Relaxed surfaces of CsCuTeS3 (P213)

Miller indices refer to the conventional cell with roughly a = 9.1 Å. A slab's termination, or an adsorbate's site, needn't be the most stable one. Unless it was free, the lattice is the bulk crystal's, which may come from another functional.

A (100) slab (8 Cs, 8 Cu, 24 S and 8 Te atoms), relaxed in r2SCAN+rVV10 with the first 24 atoms held:
48
Lattice="9.0231 0 0 0 9.0231 0 0 0 33.9534" pbc="T T F"
S 8.54 8.223 12.702
S 0.484 3.712 13.145
Te 1.561 7.462 13.618
S 2.478 0.484 14.379
Cs 3.753 3.753 14.421
S 5.311 6.989 14.695
Cu 8.707 4.828 14.863
Cu 4.195 8.707 15.495
S 0.8 6.546 15.663
Cs 8.265 0.758 15.937
S 6.989 4.028 15.979
Te 6.073 6.073 16.74
S 4.995 0.8 17.213
S 4.028 5.311 17.657
Te 2.95 1.561 18.129
Cs 0.758 5.27 18.932
S 2.034 8.54 18.891
S 8.223 2.034 19.207
Cu 4.828 4.195 19.375
Cu 0.316 0.316 20.007
S 3.712 2.478 20.174
Cs 5.27 8.265 20.449
S 6.546 4.995 20.49
Te 7.462 2.95 21.252
S 5.277 1.239 7.507
Te 3.39 2.233 8.229
S 3.812 4.599 8.496
S 8.337 2.07 10.07
Cs 0.716 5.482 10.129
Cu 5.109 4.422 10.158
Cs 5.798 8.263 10.453
S 2.45 8.881 10.494
S 3.314 1.736 10.661
Cu 0.382 0.435 11.104
S 6.372 4.812 11.799
Te 7.563 2.742 12.183
S 8.507 8.319 21.765
S 0.494 3.692 22.147
Te 1.503 7.471 22.686
Cs 3.816 4.1 23.32
S 2.452 0.505 23.518
Cu 8.742 4.76 23.908
S 5.855 7.186 24.031
Cu 4.106 8.323 24.035
S 0.878 6.461 24.719
S 6.966 3.917 24.923
Cs 8.187 0.63 25.034
Te 5.917 5.777 26.012

A (111) slab (8 Cs, 8 Cu, 24 S and 8 Te atoms), relaxed in r2SCAN+rVV10 with the first 17 atoms held:
48
Lattice="12.7606 0 0 6.3803 11.051 0 0 0 26.4339" pbc="T T F"
Cs 7.453 0.619 12.224
Cs 3.19 4.287 12.224
Cs 8.498 6.145 12.224
S 11.888 5.235 13.034
S 15.043 7.677 13.034
S 11.351 9.189 13.034
S 13.668 1.894 13.399
S 7.567 9.318 13.399
S 17.047 10.89 13.399
Cu 12.314 3.426 14.209
Cu 16.398 8.951 14.209
Cu 9.57 9.725 14.209
Te 0 0 14.491
S 4.6 2.398 14.825
S 8.384 2.785 14.825
S 6.157 5.868 14.825
Cu 6.38 3.684 14.939
S 7.811 2.088 7.797
S 4.283 3.242 7.797
S 7.047 5.721 7.797
Te 6.38 3.684 8.827
Cu 3.959 1.795 9.294
Cu 9.226 2.531 9.294
Cu 5.955 6.725 9.294
S 10.918 6.113 9.584
S 14.768 6.398 9.584
S 12.596 9.59 9.584
Cu 12.761 7.367 9.668
Cs 0 0 10.504
Te 11.986 4.43 10.8
Te 15.691 8.165 10.8
Te 10.604 9.506 10.8
S 3.584 0.77 11.081
S 10.302 2.719 11.081
S 5.255 7.562 11.081
Cs 12.761 7.367 15.554
Te 5.483 0.486 15.999
Te 9.598 4.506 15.999
Te 4.06 6.059 15.999
S 11.731 3.442 16.335
S 16.675 8.438 16.335
S 9.876 10.222 16.335
Cs 9.375 0.872 17.442
Cs 2.448 2.496 17.442
Cs 7.318 7.683 17.442
S 5.918 1.212 18.121
S 8.752 4.519 18.121
S 4.471 5.32 18.121

A (211) slab (12 Cs, 12 Cu, 36 S and 12 Te atoms), relaxed in r2SCAN+rVV10 with the first 28 atoms held:
72
Lattice="12.7606 0 0 0 15.6285 0 0 0 27.193" pbc="T T F"
Cu 5.933 5.027 11.636
S 4.063 14.272 11.604
S 10.98 3.853 11.874
S 8.663 9.427 11.946
S 2.004 4.218 12.003
S 9.794 0.433 12.237
Cu 0 5.027 12.41
S 4.97 10.852 12.45
Te 11.778 1.703 12.461
Cs 7.453 13.462 12.513
S 1.186 10.852 12.837
S 12.537 7.125 13.031
S 10.667 12.334 13.361
Cu 10.017 10.236 13.477
S 5.284 4.218 13.575
Cs 3.19 1.291 13.736
Te 3.19 5.309 13.736
Cu 3.19 10.966 13.736
S 0.908 14.272 14.046
Te 10.553 6.913 14.303
Cs 6.38 8.252 14.339
Cs 8.498 3.043 14.355
Te 0 12.122 14.443
S 11.888 1.915 14.815
S 10.443 9.062 15.287
Cu 12.314 15.446 15.319
S 2.283 4.218 15.629
S 4.6 14.272 15.557
S 3.231 6.112 8.183
S 8.237 9.282 8.305
S 4.464 9.397 8.462
Cs 1.876 3.157 8.588
S 8.465 0.729 8.803
Te 5.183 7.159 8.764
Cu 6.404 10.391 8.781
S 4.801 1.504 9.127
S 12.349 0.696 9.169
S 6.293 12.505 9.396
S 11.608 9.495 9.676
Te 9.506 10.426 9.916
Cu 3.378 0.128 10.046
Cu 10.303 0.649 10.019
Cs 9.546 6.514 10.055
Te 6.86 1.572 10.33
S 7.285 3.918 10.304
S 1.204 0.164 10.407
Cs 12.438 12.896 10.352
Te 4.28 12.167 10.549
Cs 1.966 8.254 10.609
S 5.261 7.064 11.198
S 8.38 15.067 15.518
S 3.418 10.804 15.938
Te 5.412 12.076 15.882
Cs 1.238 8.044 16.004
Cu 6.301 15.607 15.965
S 11.25 5.683 16.253
S 5.697 1.993 16.54
Cs 9.508 12.129 16.873
S 4.475 6.873 17.01
Cu 9.309 5.546 17.082
Cu 3.57 4.898 17.293
S 11.572 14.927 17.361
Te 9.376 0.309 17.518
Cs 1.988 13.62 17.588
Cs 0.034 2.867 17.811
S 7.463 4.829 17.813
S 7.784 8.407 17.768
Te 4.011 1.455 18.108
Cu 6.715 10.195 18.088
S 5.988 12.187 18.212
Te 6.256 6.731 18.555
S 3.403 3.556 19.029

A (211) slab (12 Cs, 12 Cu, 36 S and 12 Te atoms), relaxed in r2SCAN+rVV10 with the first 28 atoms held:
72
Lattice="12.7606 0 0 0 15.6285 0 0 0 27.193" pbc="T T F"
Cu 5.933 5.027 11.636
S 4.063 14.272 11.604
S 10.98 3.853 11.874
S 8.663 9.427 11.946
S 2.004 4.218 12.003
S 9.794 0.433 12.237
Cu 0 5.027 12.41
S 4.97 10.852 12.45
Te 11.778 1.703 12.461
Cs 7.453 13.462 12.513
S 1.186 10.852 12.837
S 12.537 7.125 13.031
S 10.667 12.334 13.361
Cu 10.017 10.236 13.477
S 5.284 4.218 13.575
Cs 3.19 1.291 13.736
Te 3.19 5.309 13.736
Cu 3.19 10.966 13.736
S 0.908 14.272 14.046
Te 10.553 6.913 14.303
Cs 6.38 8.252 14.339
Cs 8.498 3.043 14.355
Te 0 12.122 14.443
S 11.888 1.915 14.815
S 10.443 9.062 15.287
Cu 12.314 15.446 15.319
S 2.283 4.218 15.629
S 4.6 14.272 15.557
S 3.248 6.139 8.18
S 8.27 9.306 8.302
S 4.495 9.411 8.467
Cs 1.93 3.157 8.556
S 8.53 0.83 8.747
Te 5.205 7.169 8.774
Cu 6.436 10.409 8.771
S 4.839 1.451 9.037
S 12.368 0.714 9.16
S 6.284 12.517 9.388
S 11.628 9.522 9.697
Te 9.525 10.444 9.934
Cu 3.423 0.109 10.025
Cu 10.324 0.698 10.029
Cs 9.562 6.513 10.049
S 7.236 3.95 10.24
Te 6.882 1.589 10.267
S 1.244 0.228 10.394
Cs 12.466 12.951 10.379
Cs 1.978 8.261 10.616
Te 4.277 12.165 10.553
S 5.272 7.072 11.204
S 8.38 15.057 15.529
S 3.424 10.802 15.937
Te 5.416 12.078 15.884
Cs 1.239 8.04 16.007
Cu 6.303 15.604 15.97
S 11.252 5.683 16.251
S 5.692 1.989 16.539
Cs 9.515 12.126 16.883
S 4.476 6.871 17.008
Cu 9.311 5.546 17.08
Cu 3.572 4.896 17.292
S 11.577 14.929 17.363
Te 9.379 0.305 17.526
Cs 1.991 13.62 17.588
Cs 0.032 2.864 17.812
S 7.465 4.828 17.806
S 7.783 8.407 17.767
Te 4.001 1.453 18.104
Cu 6.714 10.195 18.088
S 5.987 12.186 18.215
Te 6.258 6.728 18.553
S 3.403 3.555 19.03

A (201) slab (12 Cs, 12 Cu, 36 S and 12 Te atoms), relaxed in r2SCAN+rVV10 with the first 26 atoms held:
72
Lattice="9.0231 0 0 0 20.1763 0 0 0 29.1526" pbc="T T F"
S 6.546 12.181 12.481
S 2.034 16.066 12.636
S 0.8 3.621 12.892
Te 2.95 18.236 12.869
S 2.478 6.843 13.068
S 0.484 10.282 13.408
Te 6.073 2.716 13.644
Cu 4.195 5.629 13.709
Cs 5.27 15.124 13.907
Cu 0.316 16.282 13.992
S 8.223 18.177 14.045
S 4.028 1.625 14.123
Cs 8.265 6.392 14.585
Cs 3.753 9.749 14.568
S 8.54 14.516 15.029
S 3.712 18.141 15.108
Cs 0.758 1.017 15.246
Cu 4.828 20.035 15.161
Cu 8.707 10.512 15.444
Te 1.561 13.425 15.508
S 4.995 5.859 15.744
S 6.989 9.298 16.084
S 5.311 12.52 16.261
Te 7.462 18.082 16.283
S 6.546 0.075 16.517
S 2.034 3.96 16.671
S 5.242 17.316 8.328
S 2.045 8.168 8.757
Te 2.997 10.328 8.818
Te 5.987 15.213 9.1
S 2.118 19.539 9.507
Cu 3.912 18.327 9.734
Cs 4.92 1.716 9.813
Cu 0.236 8.208 10.015
S 8.035 10.058 9.988
S 4.163 14.109 10.109
Cs 5.179 7.416 10.229
Cs 8.243 18.291 10.7
S 1.955 0.954 10.875
S 8.507 6.419 11.015
Cu 4.882 12.303 11.05
S 3.671 10.48 11.106
Cs 0.899 12.978 11.211
Te 1.544 5.328 11.472
Cu 0.148 1.8 11.721
S 4.958 18.036 11.684
S 7.186 1.096 12.249
S 5.281 4.42 12.179
Te 7.435 9.996 12.264
Te 2.923 6.146 16.889
S 2.674 15.045 16.903
S 0.769 11.721 16.974
Cu 4.659 14.341 17.432
S 0.447 18.281 17.468
Te 6.056 10.813 17.681
Cs 5.411 3.163 17.942
S 8.183 5.661 18.046
Cu 0.371 3.838 18.103
S 3.995 9.722 18.138
S 6.467 15.187 18.277
Cs 3.732 18.027 18.453
Cs 0.667 8.725 18.924
S 8.675 2.032 19.043
Cu 4.747 7.933 19.137
S 3.523 6.083 19.164
Cs 0.409 14.425 19.339
Cu 8.424 17.991 19.418
S 6.629 16.779 19.646
Te 1.475 0.928 20.052
Te 7.509 5.813 20.335
S 6.557 7.973 20.395
S 0.731 19.002 20.824

A (310) slab (16 Cs, 16 Cu, 48 S and 16 Te atoms), relaxed in r2SCAN+rVV10 with the first 42 atoms held:
96
Lattice="9.0231 0 0 0 28.5336 0 0 0 27.2453" pbc="T T F"
S 0.484 27.357 11.507
S 4.028 3.609 11.598
S 2.478 16.605 11.688
S 8.223 21.076 11.833
Cs 0.758 2.386 11.962
Te 6.073 4.719 12.031
Cs 3.753 26.16 11.95
S 0.8 5.891 12.139
S 6.546 0.821 12.194
S 2.034 12.019 12.198
S 5.311 6.949 12.253
Te 1.561 8.121 12.361
Cs 5.27 10.454 12.43
Cs 8.265 15.214 12.442
S 3.712 20.298 12.559
S 6.989 24.769 12.703
S 8.54 9.231 12.794
S 4.995 14.017 12.885
Cu 8.707 26.08 13.109
Cu 0.316 11.214 13.309
Te 7.462 19.425 13.349
Te 2.95 13.388 13.897
Cu 4.828 21.6 13.936
Cu 4.195 6.734 14.136
S 0.484 18.797 14.361
S 2.478 8.045 14.542
S 4.028 23.583 14.452
S 8.223 12.515 14.686
Cs 3.753 17.6 14.803
Cs 0.758 22.359 14.816
Te 6.073 24.693 14.884
S 6.546 20.794 15.048
S 0.8 25.865 14.992
S 2.034 3.459 15.051
S 5.311 26.922 15.107
Te 1.561 28.094 15.215
Cs 5.27 1.894 15.283
Cs 8.265 6.654 15.295
S 3.712 11.738 15.413
S 8.54 0.671 15.647
S 6.989 16.208 15.557
S 4.995 5.457 15.738
S 8.457 8.677 7.697
Te 2.819 28.079 7.982
S 2.039 25.762 8.398
S 1.027 0.866 8.503
Cu 6.851 9.769 8.51
Cs 1.604 11.332 8.821
S 5.109 10.852 9.038
Cu 3.517 24.395 9.035
Cs 3.645 6.106 9.156
S 0.555 7.831 9.244
Te 6.325 12.966 9.17
S 0.38 14.517 9.247
S 4.62 14.613 9.181
S 2.014 20.607 9.29
Te 1.331 16.589 9.526
Cs 4.991 18.51 9.738
Cs 8.337 23.91 9.744
S 4.467 28.524 9.67
S 7.009 4.728 9.853
S 4.753 22.912 9.949
S 8.421 17.846 10.088
Cu 8.6 6.165 10.29
Cu 0.324 19.81 10.435
Te 7.628 28.243 10.385
Cu 4.84 1.653 11.067
Te 2.845 21.932 11.055
Cu 3.955 15.053 11.226
Cu 8.466 17.761 16.019
Cu 0.329 2.627 16.179
Te 7.357 10.881 16.19
Cu 4.835 13.004 16.81
Te 3.117 4.571 16.86
Cu 4.088 26.649 16.955
S 3.91 14.968 17.157
S 0.241 9.901 17.296
S 2.498 28.085 17.392
Cs 3.826 8.904 17.501
Cs 0.479 14.303 17.507
S 8.978 4.29 17.576
Te 5.842 16.225 17.719
S 6.525 12.207 17.955
S 4.892 18.296 17.998
S 5.067 24.982 18.001
S 0.108 18.2 18.065
Te 1.813 19.848 18.075
Cs 8.156 26.708 18.089
Cu 8.029 8.419 18.21
S 0.597 21.962 18.208
Cs 6.115 21.481 18.424
S 5.539 3.414 18.743
Cu 2.339 23.045 18.736
S 6.551 7.051 18.847
Te 7.331 4.735 19.263
S 3.945 24.137 19.548

A (310) slab (16 Cs, 16 Cu, 48 S and 16 Te atoms), relaxed in r2SCAN+rVV10 with the first 42 atoms held:
96
Lattice="9.0231 0 0 0 28.5336 0 0 0 27.2453" pbc="T T F"
S 0.484 27.357 11.507
S 4.028 3.609 11.598
S 2.478 16.605 11.688
S 8.223 21.076 11.833
Cs 0.758 2.386 11.962
Te 6.073 4.719 12.031
Cs 3.753 26.16 11.95
S 0.8 5.891 12.139
S 6.546 0.821 12.194
S 2.034 12.019 12.198
S 5.311 6.949 12.253
Te 1.561 8.121 12.361
Cs 5.27 10.454 12.43
Cs 8.265 15.214 12.442
S 3.712 20.298 12.559
S 6.989 24.769 12.703
S 8.54 9.231 12.794
S 4.995 14.017 12.885
Cu 8.707 26.08 13.109
Cu 0.316 11.214 13.309
Te 7.462 19.425 13.349
Te 2.95 13.388 13.897
Cu 4.828 21.6 13.936
Cu 4.195 6.734 14.136
S 0.484 18.797 14.361
S 2.478 8.045 14.542
S 4.028 23.583 14.452
S 8.223 12.515 14.686
Cs 3.753 17.6 14.803
Cs 0.758 22.359 14.816
Te 6.073 24.693 14.884
S 6.546 20.794 15.048
S 0.8 25.865 14.992
S 2.034 3.459 15.051
S 5.311 26.922 15.107
Te 1.561 28.094 15.215
Cs 5.27 1.894 15.283
Cs 8.265 6.654 15.295
S 3.712 11.738 15.413
S 8.54 0.671 15.647
S 6.989 16.208 15.557
S 4.995 5.457 15.738
S 8.416 8.644 7.696
Te 2.827 28.057 7.966
S 1.015 0.836 8.416
S 2.046 25.745 8.39
Cu 6.816 9.747 8.51
Cs 1.57 11.31 8.83
S 5.095 10.869 9.022
Cu 3.526 24.383 9.031
Cs 3.644 6.107 9.159
S 0.539 7.822 9.236
Te 6.353 12.956 9.194
S 0.407 14.515 9.24
S 4.683 14.637 9.199
S 2.015 20.605 9.291
Te 1.342 16.592 9.524
Cs 5 18.517 9.741
Cs 8.339 23.92 9.745
S 4.453 28.517 9.682
S 7.005 4.726 9.852
S 4.76 22.902 9.951
S 8.426 17.842 10.081
Cu 8.596 6.159 10.298
Cu 0.323 19.808 10.435
Te 7.628 28.246 10.383
Cu 4.837 1.653 11.063
Te 2.847 21.932 11.055
Cu 3.964 15.063 11.226
Cu 8.476 17.751 16.02
Cu 0.326 2.627 16.183
Te 7.359 10.882 16.19
Cu 4.835 13.005 16.81
Te 3.116 4.568 16.862
Cu 4.085 26.655 16.947
S 3.914 14.972 17.164
S 0.248 9.911 17.295
S 2.493 28.087 17.394
Cs 3.828 8.894 17.501
Cs 0.489 14.297 17.505
S 8.964 4.297 17.563
Te 5.854 16.221 17.721
S 6.527 12.209 17.955
S 0.172 18.176 18.046
S 4.919 18.298 18.005
S 5.05 24.992 18.01
Te 1.841 19.858 18.051
Cs 8.156 26.706 18.087
Cu 8.038 8.431 18.214
S 0.583 21.945 18.224
Cs 6.082 21.504 18.416
Cu 2.305 23.067 18.736
S 5.527 3.444 18.829
S 6.557 7.069 18.855
Te 7.339 4.757 19.28
S 3.904 24.169 19.549

A (100) slab (8 Cs, 8 Cu, 24 S and 8 Te atoms), relaxed in r2SCAN+rVV10 with the first 26 atoms held:
48
Lattice="9.0231 0 0 0 9.0231 0 0 0 34.1515" pbc="T T F"
Cs 3.753 3.753 12.427
S 5.311 6.989 12.702
Cu 8.707 4.828 12.869
Cu 4.195 8.707 13.501
S 0.8 6.546 13.669
Cs 8.265 0.758 13.943
S 6.989 4.028 13.985
Te 6.073 6.073 14.746
S 4.995 0.8 15.219
S 4.028 5.311 15.663
Te 2.95 1.561 16.135
Cs 0.758 5.27 16.938
S 2.034 8.54 16.897
S 8.223 2.034 17.213
Cu 4.828 4.195 17.381
Cu 0.316 0.316 18.013
S 3.712 2.478 18.18
S 6.546 4.995 18.497
Cs 5.27 8.265 18.455
Te 7.462 2.95 19.258
S 8.54 8.223 19.731
S 0.484 3.712 20.174
Te 1.561 7.462 20.647
S 2.478 0.484 21.408
Cs 3.753 3.753 21.45
S 5.311 6.989 21.725
S 8.773 1.595 8.25
S 3.388 8.615 9.004
Cu 1.36 0.326 9.077
Cs 6.306 6.552 9.204
Cu 4.519 1.309 9.424
S 5.684 3.09 9.553
Te 7.837 2.265 10.301
S 0.05 8.089 10.429
S 0.087 4.214 10.787
Te 1.911 7.475 11.757
S 2.402 0.593 12.616
Cu 8.715 4.801 21.91
Cu 4.25 8.775 22.454
Cs 8.34 0.996 22.749
S 0.804 6.539 22.698
S 6.953 4.058 23.017
Te 6.267 6.208 23.765
S 5.171 0.586 24.251
S 2.029 2.615 24.585
S 4.417 5.702 25.077
Te 4.252 2.602 25.205
Cs 2.193 8.202 25.395

A (100) slab (8 Cs, 8 Cu, 24 S and 8 Te atoms), relaxed in r2SCAN+rVV10 with the first 26 atoms held:
48
Lattice="9.0231 0 0 0 9.0231 0 0 0 34.1515" pbc="T T F"
Cs 3.753 3.753 12.427
S 5.311 6.989 12.702
Cu 8.707 4.828 12.869
Cu 4.195 8.707 13.501
S 0.8 6.546 13.669
Cs 8.265 0.758 13.943
S 6.989 4.028 13.985
Te 6.073 6.073 14.746
S 4.995 0.8 15.219
S 4.028 5.311 15.663
Te 2.95 1.561 16.135
Cs 0.758 5.27 16.938
S 2.034 8.54 16.897
S 8.223 2.034 17.213
Cu 4.828 4.195 17.381
Cu 0.316 0.316 18.013
S 3.712 2.478 18.18
S 6.546 4.995 18.497
Cs 5.27 8.265 18.455
Te 7.462 2.95 19.258
S 8.54 8.223 19.731
S 0.484 3.712 20.174
Te 1.561 7.462 20.647
S 2.478 0.484 21.408
Cs 3.753 3.753 21.45
S 5.311 6.989 21.725
S 8.866 1.609 8.25
S 3.433 8.566 9.008
Cu 1.411 0.294 9.08
Cs 6.327 6.485 9.215
Cu 4.573 1.246 9.458
S 5.729 3.031 9.592
Te 7.908 2.241 10.303
S 0.072 8.054 10.403
S 0.115 4.216 10.795
Te 1.919 7.462 11.754
S 2.402 0.587 12.604
Cu 8.711 4.797 21.911
Cu 4.254 8.777 22.445
Cs 8.346 1.012 22.748
S 0.803 6.538 22.696
S 6.964 4.08 23.058
Te 6.275 6.242 23.778
S 5.185 0.591 24.237
S 2.05 2.638 24.585
Te 4.291 2.638 25.147
S 4.461 5.749 25.13
Cs 2.206 8.22 25.383
